Relaxed structures: R-3 BiI3(0001) on R-3m Sb2Te3(0001)

1 cell of BiI3(0001) on 3 of Sb2Te3(0001), with [11-20] along [10-10]; the film is strained by −1.9% and −1.9% in the plane and +1.8% along its normal. The learned potential PET-MAD placed the film on the substrate, for up to three pairs of terminations. DFT then relaxed up to 6 Å on each side of the interface, with the rest of the substrate held and the rest of the film rigid, and the same atoms of each slab alone.

The interface (6 Bi, 18 I, 18 Sb and 27 Te atoms), relaxed in r2SCAN+rVV10:
69
Lattice="0 7.4168 0 -6.4231 -3.7084 0 0 0 64" pbc="T T F"
Te -4.277 0 7.539
Te -6.418 3.709 7.539
Te -2.136 3.709 7.539
Sb -4.278 -2.469 9.231
Sb -6.419 1.239 9.231
Sb -2.137 1.239 9.231
Te -6.421 -1.234 11.203
Te -2.139 -1.234 11.203
Te -4.28 2.474 11.203
Sb -4.282 0 13.17
Sb 0 0 13.17
Sb -2.141 3.708 13.17
Te -4.282 -2.472 14.871
Te -2.141 1.236 14.871
Te 0 4.944 14.871
Te -2.141 -1.236 17.9
Te -4.282 2.472 17.9
Te 0 2.472 17.9
Sb -4.282 0 19.601
Sb 0 0 19.601
Sb -2.141 3.708 19.601
Te -4.282 -2.472 21.575
Te -2.141 1.236 21.575
Te 0 4.944 21.575
Sb -2.141 -1.236 23.549
Sb -4.282 2.472 23.549
Sb 0 2.472 23.549
Te -4.282 0 25.25
Te 0 0 25.25
Te -2.141 3.708 25.25
Te -4.282 -2.472 28.279
Te -2.141 1.236 28.279
Te 0 4.944 28.279
Sb -2.141 -1.236 29.98
Sb -4.282 2.472 29.98
Sb 0 2.472 29.98
Te -4.287 -0.003 31.955
Te -6.421 3.705 31.954
Te -2.142 3.712 31.954
Sb -4.285 -2.474 33.931
Sb -2.144 1.235 33.932
Sb -0.004 4.943 33.931
Te -2.144 -1.228 35.621
Te -4.276 2.465 35.622
Te -0.009 2.466 35.621
I -4.26 0.015 38.87
I -0.033 0.008 38.87
I -2.14 3.67 38.871
Bi -4.285 4.94 40.687
Bi -0.003 4.94 40.69
I -2.15 -1.228 42.52
I -4.271 2.466 42.521
I -0.013 2.456 42.519
I -4.267 -0.016 45.935
I -0.001 0.01 45.938
I -2.162 3.695 45.938
Bi -2.142 1.232 47.782
Bi 0 4.934 47.761
I -6.412 -1.233 49.612
I -4.298 2.477 49.608
I -2.143 6.156 49.606
I -4.31 -0.008 52.934
I -6.413 3.686 52.937
I -2.126 3.726 52.937
Bi -2.148 1.231 54.756
Bi -4.281 4.94 54.766
I -4.293 2.455 56.59
I -0.013 2.487 56.586
I -2.128 6.178 56.597

The strained slab of R-3 BiI3(0001) alone (6 Bi and 18 I atoms), relaxed in r2SCAN+rVV10:
24
Lattice="0 7.4168 0 -6.4231 -3.7084 0 0 0 30.72" pbc="T T F"
I -2.134 3.673 6.547
I -4.267 -0.001 6.551
I -0.023 -0.011 6.553
Bi -4.282 4.925 8.375
Bi 0 4.928 8.378
I -2.15 -1.237 10.204
I -0.012 2.44 10.201
I -4.261 2.452 10.203
I -4.269 -0.021 13.511
I -0.002 0.005 13.513
I -2.163 3.69 13.514
Bi -0.001 4.929 15.337
Bi -2.143 1.226 15.357
I -6.413 -1.238 17.187
I -4.3 2.472 17.183
I -2.145 6.151 17.181
I -4.311 -0.013 20.509
I -6.415 3.68 20.512
I -2.128 3.721 20.512
Bi -2.15 1.226 22.332
Bi -4.282 4.935 22.341
I -4.295 2.449 24.166
I -0.014 2.482 24.161
I -2.13 6.173 24.173
